Relaxed structures: amorphous La53Si47 oxide

A learned potential made each cell by melting and quenching, and DFT then relaxed it at 0 K.

A cell of the glass, with its volume free (La20O64Si17), relaxed in r2SCAN+rVV10:
101
Lattice="11.4555 0 0 0 11.4555 0 0 0 11.4555" pbc="T T T"
Si 8.988 7.208 0.006
O 3.662 10.33 0.109
O 7.702 2.955 0.207
O 4.968 3.329 0.199
Si 1.508 4.76 0.152
Si 5.978 6.833 0.243
O 4.838 8.023 0.405
La 3.681 1.222 0.505
O 2.231 3.361 0.651
O 11.417 4.693 0.657
O 2.524 5.854 0.806
O 1.456 0.323 0.924
La 8.607 0.673 0.886
Si 6.288 2.731 0.918
O 6.106 1.14 1.269
O 9.378 6.786 1.542
La 2.545 8.022 1.598
La 0.211 2.469 1.661
O 6.013 6.114 1.674
O 0.558 9.317 1.826
La 8.475 4.569 1.926
Si 0.765 10.901 2.109
O 9.404 2.482 2.331
La 4.053 4.412 2.288
O 10.824 0.175 2.44
O 6.357 3.418 2.434
O 3.65 2.123 2.717
O 8.01 0.025 3.103
O 8.097 8.807 3.129
O 3.906 9.326 3.099
La 10.306 8.04 3.188
O 3.717 6.653 3.322
O 1.783 10.995 3.46
O 1.149 7.133 3.641
La 5.953 7.732 3.713
La 6.042 1.345 3.861
O 7.546 5.97 3.861
O 0.412 2.62 4.003
Si 8.099 10.151 4.067
Si 3.152 10.286 4.136
O 2.211 4.699 4.16
Si 2.419 6.314 4.253
La 9.823 1.361 4.502
O 9.468 4.382 4.459
O 4.137 0.035 4.654
La 2.547 1.968 4.796
O 9.588 10.199 4.784
O 6.698 10.017 4.896
Si 8.125 5.068 5.049
O 4.699 2.982 5.193
O 7.715 1.333 5.516
La 0.137 4.489 5.545
O 2.659 9.628 5.529
O 7.069 3.945 5.582
O 5 5.538 5.616
O 10.451 7.535 5.646
O 2.647 6.686 5.84
O 5.02 7.991 6.021
O 0.497 0.548 6.138
Si 5.491 4.054 6.077
La 0.394 9.631 6.054
O 8.384 6.003 6.354
Si 4.175 6.689 6.491
O 10.402 2.598 6.74
La 5.065 10.239 6.678
O 1.502 2.911 6.821
Si 9.732 6.818 6.915
Si 0.324 1.819 7.144
O 5.04 1.141 7.369
O 10.752 5.692 7.499
La 7.521 1.999 7.655
O 5.582 3.934 7.695
O 4.195 6.331 8.032
O 8.969 7.655 8.064
O 0.045 9.654 8.2
O 6.983 10.644 8.208
O 3.241 11.09 8.504
O 8.391 3.987 8.604
Si 4.187 0.952 8.724
O 0.346 1.375 8.742
La 7.243 5.817 8.712
O 9.198 0.857 8.871
La 9.253 9.729 9.143
O 3.433 2.141 9.492
La 3.837 4.493 9.493
La 10.5 4.402 9.583
O 5.336 9.356 9.648
Si 6.346 10.682 9.704
Si 10.517 1.09 9.756
O 5.38 0.548 9.878
La 1.454 10.315 9.885
O 1.51 4.829 9.982
O 2.763 8.376 10.294
O 5.625 5.857 10.463
O 8.981 5.808 10.609
O 10.727 11.159 10.575
Si 4.166 9.042 10.736
O 7.517 10.63 10.791
O 10.431 2.271 10.851
O 9.878 8.404 10.924
O 7.377 7.613 11.346

A cell of the glass, with its volume free (La20O66Si18), relaxed in r2SCAN+rVV10:
104
Lattice="11.4732 0 0 0 11.4732 0 0 0 11.4732" pbc="T T T"
O 6.605 10.375 0.031
O 7.87 4.527 0.258
O 2.59 4.174 0.42
O 11.152 6.479 0.415
Si 3.002 5.755 0.598
O 4.685 5.858 0.775
Si 5.402 7.335 1.017
O 6.976 7.152 1.179
La 2.169 0.321 1.261
La 8.336 10.803 1.331
Si 5.587 1.989 1.438
O 8.703 2.509 1.595
Si 7.732 3.831 1.714
O 4.019 1.994 1.755
O 1.055 9.146 1.8
La 9.272 6.798 1.866
O 6.115 3.467 1.964
O 2.522 6.019 2.099
O 4.478 8.124 2.102
O 6.464 0.943 2.31
O 11.156 11.364 2.284
O 9.831 9.086 2.473
O 3.828 10.702 2.525
O 6.478 9.682 2.718
Si 11.319 9.791 2.706
O 8.145 4.955 2.768
Si 4.894 9.539 2.894
La 3.77 4.058 3.074
La 10.133 1.783 3.588
O 8.354 0.01 3.711
La 2.371 7.731 3.671
O 0.311 6.343 3.764
Si 7.074 1.039 3.888
O 10.344 4.079 4.115
O 0.396 9.469 4.232
O 7.682 2.485 4.264
O 1.081 1.229 4.358
O 1.473 3.909 4.378
O 8.779 7.126 4.405
O 4.453 9.165 4.427
Si 0.158 4.933 4.565
O 3.677 5.964 4.551
La 7.607 9.161 4.719
O 5.564 4.245 4.823
O 5.938 0.516 4.904
O 3.379 2.316 4.963
La 8.028 4.915 5.052
La 3.428 11.211 5.077
Si 1.748 2.452 5.19
La 10.787 7.772 5.498
Si 4.768 5.447 5.607
O 9.771 1.485 5.879
O 5.953 6.558 5.869
O 0.011 5.396 6.13
O 9.318 9.532 6.161
O 2.015 7.803 6.267
La 5.264 2.413 6.574
O 1.258 2.441 6.719
O 6.482 8.89 6.827
O 8.982 3.867 6.868
O 4.163 4.791 6.95
O 1.909 10.496 6.875
O 4.42 0.228 6.99
La 10.98 11.284 6.953
Si 8.943 2.263 7.06
O 7.47 1.62 7.254
Si 6.334 7.344 7.296
Si 1.623 8.95 7.345
O 0.002 8.904 7.546
O 7.753 6.673 7.747
La 6.624 10.961 7.946
La 11.422 3.968 7.999
O 9.911 2.061 8.387
La 2.966 6.307 8.429
O 5.22 6.947 8.402
La 9.326 8.319 8.672
O 9.214 10.78 8.69
O 2.356 8.676 8.761
O 5.123 1.595 8.911
La 2.997 11.419 9.059
O 11.381 6.57 9.183
O 2.016 4.163 9.251
O 0.236 11.347 9.286
O 6.861 3.582 9.414
O 5.008 10.208 9.432
O 7.177 8.747 9.539
Si 5.612 2.706 9.944
Si 10.272 10.981 9.959
La 6.861 5.982 10.105
O 4.397 3.767 10.193
O 10.504 4.323 10.257
Si 2.789 3.392 10.445
O 9.065 6.605 10.408
Si 5.969 9.373 10.435
La 8.895 2.683 10.541
Si 10.583 5.943 10.467
O 2.504 1.825 10.627
O 10.335 9.484 10.657
O 2.605 6.65 10.817
La 1.095 8.542 10.942
O 9.625 0.512 11.065
O 5.171 8.078 11.056
O 2.435 10.457 11.107
O 6.058 1.925 11.344

A cell of the glass, with its volume free (La20O66Si18), relaxed in r2SCAN+rVV10:
104
Lattice="11.4967 0 0 0 11.4967 0 0 0 11.4967" pbc="T T T"
O 1.362 8.062 0.2
La 7.462 0.655 0.319
Si 5.173 2.836 0.32
Si 4.172 0.136 0.469
Si 1.579 1.269 0.544
O 1.424 5.326 0.574
O 0.623 11.415 0.584
O 3.796 3.565 0.689
La 10.395 4.163 0.721
La 5.67 8.87 0.811
O 0.925 2.604 1.138
La 9.683 8.073 1.318
O 2.915 0.74 1.378
Si 7.29 6.228 1.408
O 5.402 11.207 1.428
O 6.157 2.38 1.524
O 8.12 10.246 1.591
O 8.759 5.648 1.748
O 6.06 5.318 1.945
La 1.877 9.607 1.908
O 7.206 7.666 2.233
O 10.561 10.009 2.479
O 9.156 0.898 2.643
La 2.351 4.036 2.618
Si 9.147 10.766 2.737
O 9.837 3.322 2.95
O 0.166 5.313 3.107
O 0.716 7.972 3.108
O 4.049 9.241 3.082
Si 5.828 5.088 3.561
O 4.554 4.093 3.703
O 2.643 1.986 3.848
Si 9.676 1.982 3.798
O 9.415 7.645 3.808
O 1.391 10.871 3.774
La 5.288 1.819 3.853
O 2.469 6.126 3.909
Si 0.901 6.548 3.879
O 7.144 4.443 4.256
La 9.532 5.281 4.264
O 5.551 6.526 4.281
O 8.784 10.379 4.269
Si 4.584 10.04 4.368
O 6.143 10.457 4.41
Si 2.248 0.549 4.454
O 11.121 1.558 4.482
La 7.322 8.239 4.549
O 3.776 11.426 4.692
La 10.903 9.192 4.802
O 8.663 1.978 5.049
O 0.245 6.76 5.37
O 6.18 1.719 5.835
La 3.784 6.516 5.759
O 4.413 9.11 5.754
O 1.559 0.698 5.951
Si 11.418 1.087 6.025
La 7.793 0.069 6.147
O 9.615 4.489 6.429
O 10.576 11.246 6.413
O 8.916 8.864 6.47
La 7.272 3.806 6.606
O 7.501 6.663 6.569
O 4.91 4.585 6.791
O 2.344 5.038 6.976
O 11.41 2.16 7.22
Si 8.53 7.561 7.416
Si 4.729 9.386 7.37
La 11.405 5.237 7.629
O 6.276 9.92 7.567
Si 3.593 4.222 7.697
O 4.501 7.869 7.917
O 9.962 7.069 7.986
O 3.103 2.736 8.112
O 3.811 10.422 8.144
O 1.238 9.544 8.17
La 2.162 0.535 8.36
La 10.597 9.481 8.46
O 8.466 10.893 8.531
O 7.592 2.286 8.719
O 7.782 8.256 8.781
O 7.528 4.827 8.911
Si 7.295 9.848 8.923
La 10.009 2.005 9.1
O 3.875 5.013 9.122
O 11.419 0.071 9.519
La 5.815 6.348 9.465
O 1.246 6.434 9.666
La 2.736 8.5 9.668
Si 7.426 3.501 9.815
O 11.302 3.78 9.755
La 2.192 3.924 10.328
O 6.672 10.127 10.376
O 2.038 1.519 10.519
O 5.992 3.619 10.625
O 8.574 3.208 10.923
O 4.512 7.636 10.862
O 10.379 9.638 10.959
Si 10.868 11.168 11.022
O 4.822 1.353 11.056
Si 0.808 6.599 11.236
O 9.737 0.788 11.283
O 3.536 10.294 11.311
O 7.141 6.758 11.397
O 10.705 6.476 11.489

A cell of the glass, with its volume free (La20O64Si17), relaxed in r2SCAN+rVV10:
101
Lattice="11.2792 0 0 0 11.2792 0 0 0 11.2792" pbc="T T T"
Si 2.592 7.07 0.147
O 9.081 1.196 0.409
O 1.237 1.008 0.816
O 11.011 3.538 0.862
La 1.997 3.154 1.097
O 2.291 8.326 1.134
La 9.756 5.592 1.219
O 2.564 5.772 1.199
O 8.772 9.502 1.381
La 7.006 2.712 1.576
O 4.287 3.187 1.625
O 10.759 7.643 1.753
O 6.109 5.082 1.856
La 6.393 9.634 1.964
O 11.23 10.249 2.046
Si 10.135 9.073 2.146
La 2.478 10.587 2.232
O 6.519 0.654 2.418
La 10.506 1.282 2.375
O 5.482 7.592 2.534
O 8.932 3.685 2.707
Si 6.52 6.359 2.743
O 8.091 6.766 2.669
La 1.441 7.065 2.98
O 4.579 10.111 3.501
O 1.36 1.016 3.595
O 1.982 3.624 3.684
La 4.358 4.261 3.681
O 9.789 8.873 3.808
O 10.502 5.445 4.041
Si 9.678 4.014 4.104
O 1.952 9.131 4.08
O 6.396 2.991 4.247
O 7.393 9.832 4.217
O 3.099 6.284 4.323
O 3.741 1.827 4.433
Si 2.148 2.148 4.436
O 6.297 6.09 4.369
O 9.542 0.22 4.526
La 5.708 0.57 4.511
O 10.53 2.733 4.503
Si 8.941 10.037 4.622
La 4.641 7.937 4.891
La 8.53 6.896 5.054
O 8.472 4.391 5.225
Si 7.122 3.521 5.585
Si 1.524 9.149 5.646
La 1.305 5.12 5.782
O 0.939 7.653 5.945
O 1.561 2.308 5.959
O 3.562 4.194 6.167
O 8.992 9.411 6.205
O 7.668 2.16 6.342
O 0.521 10.21 6.338
O 6.597 8.333 6.445
O 3.071 9.37 6.41
La 10.778 1.331 6.453
O 6.182 4.374 6.56
O 6.938 11.031 6.854
O 4.7 6.515 7.02
Si 7.54 9.496 7.035
O 10.66 3.842 7.069
Si 4.698 4.9 7.104
O 9.833 6.408 7.153
Si 7.276 1.206 7.614
Si 9.985 4.999 7.941
O 1.681 5.598 7.958
Si 3.032 9.974 7.95
O 2.799 0.268 8.064
La 2.636 2.686 8.142
La 11.027 8.382 8.114
O 5.853 1.736 8.2
O 8.538 1.054 8.586
O 4.431 4.328 8.581
O 8.561 4.563 8.64
O 7.811 9.145 8.568
O 0.426 1.678 8.829
O 1.882 9.172 8.751
O 4.476 9.705 8.772
La 5.75 7.564 8.882
O 10.889 5.092 9.365
Si 1.232 5.413 9.483
O 10.539 10.023 9.613
Si 5.396 1.766 9.801
O 6.485 5.672 9.882
Si 8.042 5.339 10.042
O 3.835 2.038 10.05
La 1.263 11.153 10.1
La 9.969 2.662 10.161
O 2.018 4.173 10.153
O 5.862 0.249 10.254
Si 4.863 10.215 10.343
O 1.289 6.777 10.396
O 8.874 6.646 10.454
O 3.932 6.988 10.525
La 8.495 10.478 10.456
O 6.263 2.814 10.625
O 5.967 9.139 10.849
La 4.633 4.654 10.954
O 8.365 4.223 11.192
O 3.587 10.518 11.24

A cell of the glass, with its volume free (La18O61Si17), relaxed in r2SCAN+rVV10:
96
Lattice="11.1178 0 0 0 11.1178 0 0 0 11.1178" pbc="T T T"
O 5.69 7.966 0.01
Si 7.766 2.828 0.056
O 9.28 3.405 0.31
La 7.16 10.159 0.255
O 2.621 1.176 0.447
O 7.955 1.264 0.398
Si 4.143 1.674 0.537
O 2.305 6.404 0.462
O 3.061 8.908 0.682
O 9.808 9.961 0.746
O 4.668 5.18 0.939
O 5.147 0.47 1.033
O 10.668 5.525 1.027
O 6.78 3.553 1.085
La 2.104 4.353 1.582
O 4.261 2.821 1.736
Si 5.41 4.003 1.755
La 4.474 7.429 1.992
O 0.073 1.062 2.108
O 9.204 7.916 2.153
La 2.041 10.558 2.228
Si 9.895 9.416 2.32
O 6.127 9.644 2.374
Si 5.465 0.002 2.643
O 0.275 3.647 2.876
O 0.284 9.21 2.879
O 6.435 1.049 3.327
Si 0.526 2.099 3.27
O 5.732 4.421 3.271
O 3.117 5.664 3.314
O 8.959 10.308 3.308
O 4.051 11.023 3.38
La 9.99 5.478 3.469
O 2.083 1.831 3.58
O 7.721 6.127 3.736
O 2.892 8.61 3.732
O 8.303 3.632 3.905
Si 7.108 4.688 4.115
La 7.614 8.527 4.22
O 5.346 7.766 4.264
O 10.74 1.802 4.638
La 8.206 1.176 4.686
Si 2.846 5.58 4.903
Si 3.988 8.311 4.91
O 9.946 7.548 5.026
O 1.282 5.338 5.195
O 1.185 10.861 5.287
La 3.489 0.921 5.45
La 1.029 8.53 5.528
O 3.783 4.442 5.651
O 6.525 4.701 5.66
O 3.227 7.023 5.691
O 7.52 10.279 5.816
Si 0.381 1.008 5.884
O 5.352 2.303 5.978
O 4.035 9.53 5.965
Si 5.202 3.891 6.224
O 9.637 5.121 6.192
Si 9.792 6.737 6.453
O 1.426 1.987 6.644
O 10.191 0.566 6.77
O 8.209 2.297 7.046
O 0.093 6.939 7.209
O 8.436 7.177 7.204
La 0.633 4.546 7.409
O 5.427 4.125 7.818
O 1.651 9.357 7.764
O 3.846 0.682 7.88
Si 9.411 1.562 7.886
La 8.078 9.494 7.902
La 7.894 4.786 7.995
La 4.16 9.423 8.332
La 6.061 1.573 8.393
O 5.993 7.973 8.385
O 10.496 2.57 8.53
O 2.475 4.125 8.691
O 10.221 9.109 8.824
O 8.762 0.548 8.963
Si 0.634 9.541 8.995
La 2.216 1.825 9.081
O 6.162 10.563 9.269
O 3.344 7.45 9.463
La 4.261 5.197 9.597
O 10.089 5.254 9.605
O 0.807 11.029 9.642
O 7.37 3.122 9.653
O 6.681 5.855 9.748
Si 6.529 7.457 9.835
O 7.97 8.222 10.086
O 4.512 2.385 10.244
O 1.042 8.442 10.239
Si 2.458 7.795 10.773
O 0.669 3.419 10.924
Si 10.493 4.409 10.946
La 10.011 7.526 10.866
La 10.355 1.079 11.029

A cell of the glass, with its volume free (La20O64Si17), relaxed in r2SCAN+rVV10:
101
Lattice="11.4931 0 0 0 11.4931 0 0 0 11.4931" pbc="T T T"
O 10.844 6.362 0.042
La 9.292 4.41 0.096
Si 1.284 2.734 0.254
O 9.077 2.077 0.448
O 0.008 3.709 0.408
La 3.816 9.812 0.546
O 2.469 3.764 0.614
O 4.664 5.833 0.774
Si 10.25 7.659 0.772
O 1.281 1.471 1.313
O 5.746 1.499 1.251
La 1.243 5.775 1.306
O 7.3 4.551 1.421
O 8.985 7.078 1.617
La 6.57 7.249 1.619
La 4.547 3.624 1.66
O 5.751 9.666 1.674
O 8.209 10.781 1.696
O 11.331 8.352 1.772
La 10.602 10.581 1.973
O 3.222 7.973 2.249
La 7.837 1.539 2.25
O 2.966 11.147 2.328
Si 6.985 10.152 2.626
Si 2.067 0.992 2.67
Si 7.534 4.409 3.014
O 2.984 5.274 2.988
O 2.936 2.193 3.315
O 8.99 3.664 3.339
Si 3.611 6.759 3.277
O 7.436 8.758 3.322
O 6.336 3.395 3.469
O 0.893 0.295 3.604
O 5.156 6.631 3.638
O 7.647 5.855 3.672
O 0.273 6.27 3.694
O 6.685 11.275 3.78
O 9.886 9.783 3.884
La 9.473 7.462 3.984
La 2.651 9.754 4.252
O 9.068 1.403 4.549
O 2.703 7.255 4.6
Si 9.111 2.998 4.916
Si 1.132 6.825 4.922
La 2.59 3.825 5.182
O 0.627 8.411 5.257
O 4.505 9.429 5.497
La 6.1 1.833 5.632
La 11.314 0.802 5.717
O 10.483 3.274 5.689
O 7.804 3.529 5.706
La 6.357 5.762 5.664
La 7.929 9.916 5.672
O 7.795 7.583 5.793
O 4.664 3.864 5.993
O 1.235 5.827 6.168
O 1.366 2.371 6.288
O 1.851 10.799 6.296
Si 11.313 8.888 6.64
O 10.422 10.195 6.609
O 10.41 7.548 6.784
O 7.269 0.249 6.872
Si 4.646 8.716 6.923
O 4.444 7.119 7.092
O 4.862 1.431 7.542
O 8.952 5.558 7.624
O 6.083 9.037 7.628
La 0.043 3.67 7.798
O 0.988 8.905 7.831
Si 2.068 10.197 7.766
O 6.584 4.563 8.011
O 3.536 9.485 7.974
Si 9.966 6.738 8.135
O 2.256 4.357 8.16
O 11.2 1.267 8.412
La 2.189 6.536 8.415
La 4.375 3.449 8.546
Si 8.083 4.554 8.635
La 5.867 11.201 8.624
O 11.277 6.025 8.732
O 9.063 3.32 9.023
O 9.132 7.833 9.007
O 1.811 11.173 9.031
La 6.33 7.051 9.089
O 8.253 10.294 9.548
Si 0.653 0.7 9.631
O 4.341 5.769 9.586
La 9.098 0.991 9.909
O 7.886 5.425 10.008
O 6.765 1.302 10.181
O 1.406 2.05 10.247
Si 8.636 8.886 10.196
O 11.203 0.034 10.745
O 4.58 0.077 10.768
O 4.696 2.806 10.826
O 4.73 7.981 10.809
O 7.371 8.146 10.872
Si 3.981 6.533 10.989
O 2.374 6.756 10.965
Si 5.458 1.413 11.147
O 9.839 8.937 11.307
